Relaxed structures from a DFT study of randomly placed Si vacancies in Ta2Si (I4/mcm); 6.2 per 100 lattice sites, or 19% of the Si sites

They can include metastable forms, forms that only their symmetry keeps from distorting, and reference structures, such as a clean host or a free molecule. Many lattices were held, and may come from another functional. Learned potentials proposed many of the starting structures, and made any amorphous part.

A periodic cell (57 Si and 140 Ta atoms), relaxed in PBEsol with the lattice free:
197
Lattice="-3.0287 -3.0277 -12.5099 -3.0168 -15.1529 2.5026 -15.1718 3.0484 2.5038" pbc="T T T"
Si -6.05 -6.014 -11.299
Si -3.006 -3.008 -11.299
Ta -10.044 -11.091 -10.077
Ta -11.073 -8.205 -10.072
Ta -8.156 -7.096 -10.089
Ta -10.02 -5.053 -10.065
Ta -7.112 -3.915 -10.081
Ta -7.001 -16.078 -10.018
Ta -7.016 -10.126 -9.984
Ta -5.085 -8.117 -10.032
Ta -3.953 -5.004 -9.974
Ta -13.073 -3.998 -10.008
Ta -11.141 -1.978 -10.026
Ta -8.107 -13.063 -9.947
Ta -5.016 -2.138 -9.949
Ta -14.165 -0.881 -9.941
Si -12.16 -12.105 -8.797
Si -9.06 -9.113 -8.785
Si -18.188 -6.09 -8.782
Si -12.129 -6.111 -8.814
Si -6.083 -6.014 -8.817
Si -9.127 -3.011 -8.795
Si -9.068 -15.179 -8.731
Si -15.216 -9.112 -8.733
Si -15.161 -2.957 -8.734
Ta -11.196 -16.164 -7.569
Ta -6.939 -14.104 -7.56
Ta -5.155 -10.148 -7.59
Ta -5.003 -3.964 -7.557
Ta -13.044 -1.97 -7.567
Ta -13.134 -14.203 -7.469
Ta -19.074 -14.044 -7.53
Ta -10.072 -13.074 -7.509
Ta -16.263 -13.036 -7.496
Ta -20.115 -11.192 -7.517
Ta -14.22 -11.188 -7.515
Ta -8.028 -11.195 -7.55
Ta -17.303 -10.205 -7.532
Ta -11.159 -10.066 -7.517
Ta -19.177 -8.182 -7.457
Ta -13.139 -8.129 -7.505
Ta -6.998 -8.095 -7.516
Ta -16.15 -7.03 -7.492
Ta -10.077 -7.043 -7.518
Ta -3.999 -7.03 -7.534
Ta -14.197 -5.074 -7.53
Ta -8.119 -5.073 -7.506
Ta -17.241 -4.005 -7.51
Ta -11.184 -4.021 -7.522
Ta -7.043 -2.06 -7.511
Ta -10.156 -0.935 -7.548
Ta -5.159 -16.188 -7.408
Ta -16.204 -0.846 -7.432
Si -9.066 -15.161 -6.29
Si -15.219 -9.129 -6.267
Si -9.068 -9.117 -6.285
Si -12.17 -6.078 -6.257
Si -6.024 -6.038 -6.263
Si -15.153 -2.98 -6.275
Si -9.121 -2.998 -6.276
Si -2.975 -3.005 -6.311
Si -12.163 -12.105 -6.246
Si -6.032 -12.107 -6.214
Si -18.211 -6.101 -6.244
Si -12.132 0.001 -6.227
Si -18.201 -12.117 -5.969
Ta -14.281 -13.165 -5.069
Ta -19.26 -9.968 -5.052
Ta -17.245 -1.99 -5.061
Ta -16.138 1.053 -5.073
Ta -6.982 -16.159 -5.049
Ta -17.115 -14.24 -5.025
Ta -11.148 -14.187 -5.016
Ta -5.006 -14.207 -5.046
Ta -8.113 -13.098 -5.001
Ta -10.078 -11.139 -4.992
Ta -13.189 -10.012 -4.964
Ta -7.036 -10.049 -4.98
Ta -11.142 -8.133 -5.029
Ta -5.034 -8.136 -4.972
Ta -14.237 -7.129 -4.962
Ta -8.094 -7.032 -5.012
Ta -16.136 -5.098 -5.031
Ta -10.077 -5.081 -5.035
Ta -3.95 -5.078 -5.017
Ta -13.129 -3.998 -5.011
Ta -7.047 -3.996 -5.004
Ta -11.164 -2.049 -4.973
Ta -5.061 -2.048 -5.007
Ta -14.2 -0.951 -4.96
Ta -8.119 -0.977 -4.986
Ta -16.074 -11.091 -4.894
Ta -3.937 -11.105 -4.939
Ta -17.171 -8.204 -4.924
Si -9.064 -15.164 -3.763
Si -12.187 -12.116 -3.776
Si -18.234 -6.075 -3.779
Si -12.143 -6.08 -3.775
Si -6.028 -12.133 -3.748
Si -9.106 -9.047 -3.726
Si -6.003 -6.043 -3.739
Si -15.207 -3.067 -3.724
Si -9.123 -3.064 -3.721
Si -3 -3.018 -3.734
Si -12.117 0.069 -3.726
Ta -17.196 -10.054 -2.571
Ta -3.913 -7.122 -2.56
Ta -5.039 -16.106 -2.498
Ta -13.088 -14.169 -2.498
Ta -7.02 -14.178 -2.485
Ta -10.085 -13.1 -2.515
Ta -3.957 -13.077 -2.48
Ta -16.143 -13.041 -2.543
Ta -8.119 -11.12 -2.49
Ta -14.236 -11.049 -2.536
Ta -11.169 -10.052 -2.514
Ta -5.025 -10.027 -2.532
Ta -13.111 -8.091 -2.519
Ta -7.028 -8.113 -2.483
Ta -16.191 -6.955 -2.498
Ta -10.146 -6.972 -2.46
Ta -14.11 -5.149 -2.454
Ta -8.093 -5.127 -2.506
Ta -5.006 -3.951 -2.461
Ta -7.042 -2.072 -2.489
Ta -1.002 -2.073 -2.455
Ta -13.091 -2.048 -2.51
Ta -16.121 -0.97 -2.496
Ta -10.054 -0.989 -2.482
Ta -14.184 1.003 -2.483
Ta -2.089 -5.031 -2.437
Ta -17.276 -4.091 -2.438
Ta -11.204 -4.097 -2.449
Ta -3.99 -1.043 -2.438
Si -18.156 -12.085 -1.301
Si -12.153 -12.088 -1.253
Si -6.044 -12.088 -1.254
Si -15.16 -9.002 -1.287
Si -9.083 -15.151 -1.208
Si -3.042 -9.097 -1.194
Si -9.146 -9.047 -1.205
Si -5.978 -6.057 -1.239
Si -15.16 -3.06 -1.222
Si -9.089 -3.083 -1.207
Si -12.097 0.03 -1.24
Si -6.098 0.034 -1.191
Ta -17.264 -7.995 -0.065
Ta -3.94 -5.015 -0.057
Ta -2.073 -0.992 -0.07
Ta -5.085 -14.176 0.006
Ta -11.18 -14.102 0.028
Ta -8.12 -13.061 -0.004
Ta -3.992 -11.176 0.022
Ta -16.097 -11.11 -0.004
Ta -13.041 -10.043 0.015
Ta -7.029 -10.029 0.016
Ta -11.263 -7.922 -0.012
Ta -2.065 -7.036 0.022
Ta -13.977 -6.89 -0.018
Ta -8.054 -6.94 0.034
Ta -16.189 -5.188 -0.037
Ta -10.233 -5.191 -0.004
Ta -13.021 -4.165 0.002
Ta -6.975 -4.075 0.049
Ta -1 -3.994 -0.039
Ta -11.198 -2.074 0.011
Ta -5.118 -2.008 0.024
Ta -14.159 -0.945 0.012
Ta -9.998 1.062 -0.045
Ta -14.106 -13.014 0.074
Ta -10.151 -11.178 0.062
Ta -5.112 -8.05 0.086
Ta -8.106 -0.953 0.069
Si -15.144 -8.985 1.191
Si -9.156 -9.042 1.239
Si -15.139 -3.066 1.233
Si -9.106 -3.093 1.241
Si -18.157 -12.084 1.281
Si -6.07 -12.119 1.285
Si -3.017 -9.137 1.331
Si -12.067 0.064 1.258
Ta -11.228 -10.097 2.447
Ta -16.071 -13.043 2.507
Ta -10.188 -13.025 2.456
Ta -8.14 -11.153 2.509
Ta -14.186 -11.009 2.508
Ta -17.118 -9.989 2.538
Ta -13.094 -8.089 2.482
Ta -16.116 -7.05 2.538
Ta -10.177 -6.954 2.462
Ta -14.139 -5.146 2.451
Ta -11.224 -4.098 2.451
Ta -13.071 -2.023 2.506
Ta -14.182 0.975 2.492
Ta -7.073 -14.225 2.559
Si -18.147 -12.075 3.759
Si -12.171 -12.052 3.798

A periodic cell (57 Si and 140 Ta atoms), relaxed in PBEsol with the lattice free:
197
Lattice="6.0501 -12.1507 4.9992 12.1228 6.0833 -5.0074 3.0269 9.1125 12.4946" pbc="T T T"
Ta 11.252 4.096 -2.567
Ta 13 2.057 -2.52
Si 9.183 2.964 -1.276
Si 12.201 6.094 -1.327
Ta 13.063 -1.992 -0.096
Ta 16.188 -0.873 -0.073
Ta 14.08 0.892 -0.08
Ta 17.243 -4.076 0.043
Ta 6.98 -2.063 -0.005
Ta 3.921 -1.002 0.044
Ta 10.132 -0.965 -0.034
Ta 1.975 0.948 0.031
Ta 8.091 0.936 0.016
Ta 11.234 1.961 -0.039
Ta 5.07 2.073 -0.01
Ta 7.065 4.007 -0.017
Ta 13.099 3.996 -0.014
Ta 10.109 5.088 -0.028
Si 15.159 -2.978 1.11
Si 12.165 -6.077 1.232
Si 9.117 3.011 1.226
Si 15.185 2.987 1.163
Si 12.176 6.091 1.207
Si 9.016 -3.04 1.254
Si 5.975 0.012 1.338
Si 12.128 -0.038 1.267
Ta 16.183 -5.115 2.437
Ta 2.105 -1.014 2.414
Ta 11.122 -8.125 2.499
Ta 14.211 -7.079 2.508
Ta 7.975 -6.994 2.514
Ta 3.953 -5.28 2.516
Ta 10.043 -5.138 2.472
Ta 6.912 -4.174 2.53
Ta 13.107 -4.003 2.477
Ta 5.083 -2.113 2.478
Ta 11.115 -2.074 2.513
Ta 17.204 -2.056 2.49
Ta 14.184 -0.976 2.514
Ta 10.049 0.956 2.488
Ta 16.146 0.973 2.505
Ta 7.02 2.035 2.516
Ta 0.995 2.099 2.509
Ta 13.136 2.065 2.498
Ta 5.01 3.955 2.538
Ta 11.163 4.017 2.471
Ta 8.124 5.092 2.487
Ta 14.207 5.079 2.47
Ta 10.088 7.051 2.479
Ta 13.111 8.132 2.501
Ta 8.027 -0.939 2.553
Ta 3.924 1.033 2.572
Si 3.008 -3.11 3.63
Si 12.124 -6.068 3.742
Si 9.013 -3.065 3.726
Si 15.168 -3.038 3.722
Si 9.023 -9.103 3.751
Si 12.109 0.03 3.762
Si 9.096 3.029 3.751
Si 15.233 3.058 3.764
Si 6.044 6.062 3.768
Si 12.12 6.051 3.757
Si 15.186 9.112 3.755
Ta 5.123 -4.124 4.909
Ta 6.938 -2.013 4.937
Ta 4.035 -1.011 4.914
Ta 2.145 1.025 4.942
Ta 5.023 2.114 4.897
Ta 3.935 5.047 4.94
Ta 6.936 -8.067 4.959
Ta 10.047 -7.039 4.994
Ta 8.03 -5.147 4.96
Ta 14.177 -5.089 5.001
Ta 11.111 -4.014 4.99
Ta 17.221 -4.005 4.975
Ta 19.206 -2.08 4.982
Ta 13.095 -2.043 4.993
Ta 10.037 -0.992 4.986
Ta 16.185 -0.937 5.026
Ta 8.109 1.002 4.964
Ta 14.187 0.999 5.007
Ta 11.09 2.107 5.04
Ta 7.094 3.948 5.042
Ta 13.136 4.004 5.008
Ta 10.043 5.02 5.041
Ta 16.25 5.159 5.035
Ta 14.206 7.033 4.987
Ta 8.131 7.06 4.993
Ta 11.173 8.14 5.002
Ta 13.161 10.075 5.024
Ta 17.313 2.005 5.06
Si 6.037 0.065 6.137
Si 9.041 -9.115 6.24
Si 9.02 -3.051 6.217
Si 15.166 -3.009 6.239
Si 3.048 3.035 6.231
Si 6.033 6.06 6.231
Si 9.094 9.12 6.239
Si 6.075 -6.086 6.284
Si 12.097 -6.099 6.266
Si 12.089 0.025 6.258
Si 15.241 3.072 6.259
Si 12.132 6.081 6.271
Si 15.285 9.075 6.308
Si 12.208 12.152 6.281
Ta 17.263 -1.993 7.433
Ta 16.203 0.943 7.447
Ta 9.98 1.079 7.422
Ta 19.069 2.007 7.421
Ta 7.109 2.109 7.425
Ta 8.15 5.016 7.447
Ta 16.28 6.947 7.424
Ta 10.026 -5.083 7.496
Ta 7.004 -4.008 7.505
Ta 13.092 -4.01 7.494
Ta 11.095 -2.067 7.499
Ta 5.1 -2.035 7.451
Ta 8.123 -0.959 7.453
Ta 14.154 -0.945 7.512
Ta 4.005 0.976 7.493
Ta 13.119 2.1 7.503
Ta 5.112 3.986 7.51
Ta 11.062 3.983 7.467
Ta 17.345 4.199 7.516
Ta 2.023 5.112 7.461
Ta 14.216 5.136 7.518
Ta 10.044 7.056 7.505
Ta 7.023 8.156 7.488
Ta 11.174 10.056 7.494
Ta 14.296 11.084 7.546
Ta 8.162 -7.123 7.562
Ta 13.231 8.152 7.558
Si 15.188 -3.016 8.723
Si 6.101 0.027 8.691
Si 12.025 0.043 8.749
Si 18.209 -0.011 8.731
Si 15.232 3.046 8.727
Si 6.064 6.073 8.725
Si 6.116 -6.096 8.816
Si 9.013 -3.023 8.822
Si 9.052 3.019 8.818
Si 12.092 6.056 8.762
Si 9.092 9.116 8.756
Si 12.2 12.084 8.766
Si 18.14 6.3 9.093
Ta 5.023 8.174 9.937
Ta 16.63 8.445 9.898
Ta 11.059 -3.973 10.042
Ta 13.08 -2.059 9.968
Ta 9.99 -1.003 10.043
Ta 16.159 -0.972 10.011
Ta 8.052 0.959 10.05
Ta 14.159 0.977 9.979
Ta 20.255 0.996 9.971
Ta 5.192 2.011 10.002
Ta 17.254 2.062 10.003
Ta 13.088 3.979 9.982
Ta 3.999 5.104 9.98
Ta 16.098 5.129 10.048
Ta 8.111 7.047 10.001
Ta 14.167 7.088 10.004
Ta 11.177 8.18 10.008
Ta 13.388 9.947 9.997
Ta 7.011 10.094 9.994
Ta 10.076 11.161 10.006
Ta 8.124 -5.072 10.093
Ta 6.985 -1.965 10.051
Ta 11.068 2.104 10.074
Ta 7.066 4.041 10.056
Ta 19.087 4.134 10.085
Ta 10.009 5.04 10.062
Si 12.094 -0.007 11.237
Si 15.158 3.026 11.241
Si 12.107 6.067 11.248
Si 6.009 6.125 11.253
Si 9.047 9.104 11.275
Ta 11.049 -2.094 12.428
Ta 6.876 1.991 12.438
Ta 11.054 3.982 12.431
Ta 17.249 4.071 12.415
Ta 10 -5.017 12.455
Ta 14.16 -0.981 12.499
Ta 7.89 -0.773 12.469
Ta 10.008 0.963 12.452
Ta 16.163 0.965 12.494
Ta 13.08 2.072 12.493
Ta 14.179 5.104 12.51
Ta 3.995 7.088 12.533
Ta 19.202 2.099 12.563
Ta 5.175 4.112 12.582
Ta 8.001 5.163 12.562
Si 8.929 -2.942 13.621
Si 8.973 3.008 13.571
Si 12.06 0.011 13.735
Ta 9.988 -0.959 14.975
Ta 8.212 1.086 15.107
Si 9.06 -3.043 16.251

A periodic cell (57 Si and 140 Ta atoms), relaxed in PBEsol with the lattice free:
197
Lattice="6.0775 6.0451 -10.0116 12.1159 -6.0519 4.9775 -3.0199 -15.1607 -7.5264" pbc="T T T"
Si 3.062 -9.086 -16.296
Ta 8.14 -11.13 -15.078
Ta 4.073 -6.984 -15.092
Ta 5.15 -10.052 -15.046
Si 9.091 -9.027 -13.854
Si 6.082 -12.132 -13.796
Si 3.061 -9.093 -13.824
Si 6.092 -6.019 -13.809
Ta 11.175 -14.187 -12.552
Ta 8.163 -13.126 -12.575
Ta 5.123 -8.129 -12.555
Ta 3.974 -5.032 -12.575
Ta 7.144 -3.934 -12.559
Ta 5.022 -2.188 -12.575
Ta 4.007 -11.157 -12.547
Ta 10.011 -11.053 -12.526
Ta 0.999 -10.071 -12.544
Ta 7.132 -10.045 -12.516
Ta 2.099 -7.044 -12.54
Ta 8.231 -7.016 -12.507
Si 6.078 -12.18 -11.302
Si 0.043 -12.147 -11.302
Si 12.099 -12.087 -11.276
Si 3.06 -9.103 -11.283
Si 6.095 -6.027 -11.329
Ta 13.095 -14.177 -10.059
Ta 8.203 -11.085 -10.118
Ta 5.128 -10.062 -10.061
Ta 11.032 -9.971 -10.095
Ta 7.128 -8.16 -10.128
Ta 9.938 -7.104 -10.08
Ta 8.193 -4.976 -10.101
Ta 11.015 -3.941 -10.05
Ta 7.073 -2.066 -10.131
Ta 10.001 -1.078 -10.073
Ta 4.075 -0.957 -10.09
Ta 8.132 0.948 -10.08
Ta 5.112 1.966 -10.054
Ta 7.125 -14.256 -10.026
Ta 1.052 -14.188 -9.959
Ta 4.006 -13.17 -9.968
Ta 10.007 -13.164 -9.992
Ta 2.103 -11.169 -10.029
Ta 14.229 -11.058 -10.011
Ta 1.014 -8.149 -10.007
Ta 13.107 -8.143 -10.011
Ta 4.038 -7.068 -10.029
Ta 2.091 -5.099 -10.004
Ta 5.12 -3.985 -10.03
Ta 7.03 3.979 -10.025
Si 6.148 -12.149 -8.861
Si 6.118 -0.043 -8.872
Si 0 -12.094 -8.758
Si 12.114 -12.09 -8.821
Si 6.131 -6.091 -8.848
Si 12.057 -6.069 -8.838
Si 9.085 3.012 -8.78
Si 3.106 -9.147 -8.703
Si 9.022 -9.091 -8.724
Si 3.098 -3.033 -8.738
Si 8.991 -3.007 -8.707
Ta 10.084 -17.138 -7.604
Ta 7.071 -16.083 -7.592
Ta 11.101 -14.214 -7.597
Ta 8.166 -13.142 -7.613
Ta 13.154 -10.034 -7.593
Ta 14.21 -7.085 -7.601
Ta 14.188 -1.023 -7.553
Ta 5.089 3.977 -7.57
Ta -0.914 -14.107 -7.476
Ta 5.191 -14.081 -7.494
Ta 1.996 -13.008 -7.477
Ta 4.145 -11.28 -7.509
Ta 10.059 -11.163 -7.531
Ta 6.957 -10.199 -7.472
Ta 1.012 -10.123 -7.459
Ta 5.207 -8.067 -7.471
Ta 11.129 -8.131 -7.525
Ta 2.103 -7.077 -7.496
Ta 4.115 -5.165 -7.483
Ta 16.234 -5.179 -7.498
Ta 10.049 -5.11 -7.508
Ta 6.939 -4.111 -7.454
Ta 13.096 -4.034 -7.542
Ta 11.121 -2.087 -7.508
Ta 5.177 -1.997 -7.487
Ta 4.171 0.907 -7.481
Ta 10.066 0.935 -7.527
Ta 6.998 1.977 -7.503
Ta 8.039 -7.003 -7.44
Ta 8.021 -0.929 -7.438
Si 9.057 -15.13 -6.307
Si 3.074 -15.046 -6.334
Si 12.154 -12.135 -6.321
Si 9.039 -9.131 -6.257
Si 15.137 -9.088 -6.298
Si 12.17 -6.076 -6.28
Si 15.182 -3.074 -6.251
Si 3.098 -3.05 -6.258
Si 9.03 -3.037 -6.251
Si 12.15 -0.051 -6.265
Si 3.197 -9.203 -6.193
Si 0.032 -6.158 -6.187
Ta 10.075 -19.143 -5.068
Ta 11.131 -16.116 -5.06
Ta 0.934 -14.068 -5.087
Ta 6.953 -13.949 -5.08
Ta 2.096 -11.243 -5.056
Ta 6.929 -8.131 -5.063
Ta 5.171 -4.101 -5.052
Ta 4.105 -0.926 -5.069
Ta 8.031 0.929 -5.075
Ta 8.108 -17.206 -5.032
Ta 5.132 -16.062 -5.03
Ta 10.08 -13.06 -5.048
Ta 4.207 -13.002 -5
Ta 8.01 -11.24 -5.016
Ta 5.304 -10.413 -5.018
Ta 11.152 -10.088 -5.034
Ta -1.036 -10.006 -4.986
Ta 1.116 -8.258 -4.99
Ta 13.101 -8.13 -5.004
Ta 4.036 -7.07 -5.034
Ta 10.066 -7.049 -5.025
Ta 2.102 -5.111 -4.987
Ta 8.043 -5.129 -5.037
Ta 14.244 -5.064 -4.962
Ta 11.126 -4.007 -5.034
Ta 13.171 -2.113 -4.986
Ta 6.968 -1.987 -5.036
Ta 10.059 -0.956 -5.017
Ta 16.107 -1.026 -4.983
Ta 5.144 1.982 -5.045
Si 6.01 -18.153 -3.782
Si 9.047 -15.102 -3.801
Si 12.151 -12.14 -3.774
Si 9.061 -9.137 -3.79
Si 6.038 -6.116 -3.76
Si 12.129 -6.047 -3.778
Si 3.106 -3.008 -3.766
Si 9.059 -2.997 -3.756
Si 6.058 0.013 -3.722
Si 12.159 -0.033 -3.747
Si 0.126 -6.195 -3.616
Ta 8.105 -19.099 -2.554
Ta 7.002 -16.087 -2.56
Ta 7.938 -13.015 -2.598
Ta 3.798 -10.754 -2.579
Ta 13.154 -3.954 -2.594
Ta 10.104 -17.176 -2.494
Ta 4.984 -14.235 -2.455
Ta 11.171 -14.204 -2.548
Ta 10.074 -11.211 -2.514
Ta 6.984 -10.083 -2.547
Ta 13.127 -10.109 -2.505
Ta 5.013 -8.197 -2.508
Ta 11.162 -8.122 -2.525
Ta 2.295 -7.439 -2.55
Ta 8.122 -7.059 -2.521
Ta 14.209 -7.01 -2.53
Ta 3.933 -5.138 -2.511
Ta 10.05 -5.082 -2.518
Ta 0.974 -4.035 -2.48
Ta 7.008 -4.021 -2.504
Ta 11.19 -2.015 -2.461
Ta 14.204 -1.036 -2.55
Ta 2.072 -0.94 -2.511
Ta 8.062 -0.897 -2.452
Ta 5.144 -1.983 -2.43
Si 5.873 -12.08 -1.354
Si 9.056 -15.078 -1.29
Si 9.097 -9.141 -1.283
Si 6.024 -6.111 -1.276
Si 12.134 -6.031 -1.286
Si 15.194 -3.067 -1.34
Si 3.041 -3.013 -1.265
Si 9.072 -3.001 -1.271
Ta 8.07 -11.194 -0.056
Ta 6.992 -1.942 -0.058
Ta 10.041 -13.141 0.043
Ta 11.185 -10.133 -0.013
Ta 7.039 -8.174 -0.014
Ta 13.118 -8.125 -0.028
Ta 10.06 -7.071 -0.029
Ta 8.093 -5.078 -0.02
Ta 14.192 -5.107 -0.02
Ta 5.096 -4.002 -0.015
Ta 11.148 -3.974 -0.009
Ta 4.064 -0.935 -0.045
Si 9.117 -9.168 1.241
Si 6.021 -6.101 1.212
Si 12.109 -6.056 1.223
Si 9.058 -2.98 1.213
Ta 11.154 -8.112 2.484
Ta 10.05 -5.06 2.484
Ta 7.001 -4.011 2.47
Si 12.119 -6.027 3.75
